Relaxed surfaces of SrZrGe2O7 (P21/c)

Miller indices refer to the conventional cell with roughly a = 7.9 Å, b = 8.2 Å, c = 10.3 Å, beta = 112.0°. A slab's termination, or an adsorbate's site, needn't be the most stable one. Unless it was free, the lattice is the bulk crystal's, which may come from another functional.

A (11-1) slab (16 Ge, 56 O, 8 Sr and 8 Zr atoms), relaxed in r2SCAN+rVV10 with the first 36 atoms held:
88
Lattice="10.5937 0 0 3.1765 10.8248 0 0 0 28.7077" pbc="T T F"
O 5.909 0.63 12.051
O 0.463 0.908 12.247
Ge 10.126 8.29 12.427
O 3.133 8.776 12.384
O 5.01 6.771 12.649
O 8.465 8.708 12.654
O 2.201 5.228 12.797
O 7.348 5.398 13.091
O 4.773 3.797 13.202
O 10.106 4.072 13.158
O 2.231 2.476 13.359
O 6.45 10.351 13.405
O 8.718 0.347 13.575
Ge 3.112 3.986 13.639
Ge 8.744 4.817 13.932
O 11.007 8.435 13.956
Sr 6.366 2.068 14.154
Sr 6.872 7.607 14.293
Sr 2.657 7.196 14.415
Sr 10.581 1.91 14.553
O 9.116 6.367 14.751
Ge 11.38 9.985 14.776
O 8.229 3.631 15.133
Ge 6.418 10.816 15.069
O 4.122 1.502 15.349
O 3.079 4.452 15.302
O 1.58 0.18 15.505
O 10.018 10.73 15.549
O 12.776 9.405 15.617
O 7.329 9.575 15.91
O 11.658 6.094 16.053
O 4.52 8.032 16.058
O 6.397 6.026 16.323
Ge 9.997 6.512 16.28
O 5.89 3.07 16.461
O 11.037 3.347 16.656
O 4.181 0.621 7.652
O 10.099 9.974 7.785
O 3.306 4.984 8.031
Ge 8.735 10.803 8.397
Sr 3.711 2.643 8.764
Sr 10.437 8.207 9.17
O 6.014 1.568 9.314
Ge 3.229 5.817 9.489
O 8.391 9.694 9.831
O 3.85 7.428 9.933
O 12.11 6.012 10.017
O 4.293 4.782 10.544
O 8.498 1.017 10.721
Ge 6.825 1.544 10.849
O 1.293 3.209 10.775
O 3.18 1.136 10.904
O 5.814 8.987 11.121
O 11.109 9.199 11.299
O 6.853 3.195 11.502
Ge 4.454 8.008 11.494
Zr 7.402 10.18 11.517
Zr 11.299 5.002 11.553
Ge 1.837 1.837 11.719
O 10.12 6.651 11.801
Zr 12.64 10.529 11.831
Zr 5.746 4.846 11.875
Zr 3.783 9.957 16.833
Zr 7.483 4.274 16.876
O 10.003 8.151 16.907
Ge 4.516 2.141 16.989
O 10.094 0.783 17.206
Zr 2.127 4.623 17.19
Ge 5.075 6.795 17.214
Zr 8.824 9.801 17.155
O 9.015 5.603 17.409
O 3.715 5.816 17.586
O 3.173 2.842 17.804
O 5.06 0.769 17.933
Ge 10.122 2.434 17.859
O 8.449 2.961 17.986
O 5.237 10.02 18.164
O 8.014 8.79 18.69
O 5.679 7.374 18.775
O 11.732 5.108 18.877
Ge 6.301 8.986 19.219
O 10.933 2.41 19.393
Sr 9.687 6.596 19.537
Sr 2.642 1.335 19.944
Ge 11.388 3.999 20.311
O 6.223 9.819 20.677
O 10.024 4.829 20.923
O 2.171 3.357 21.056
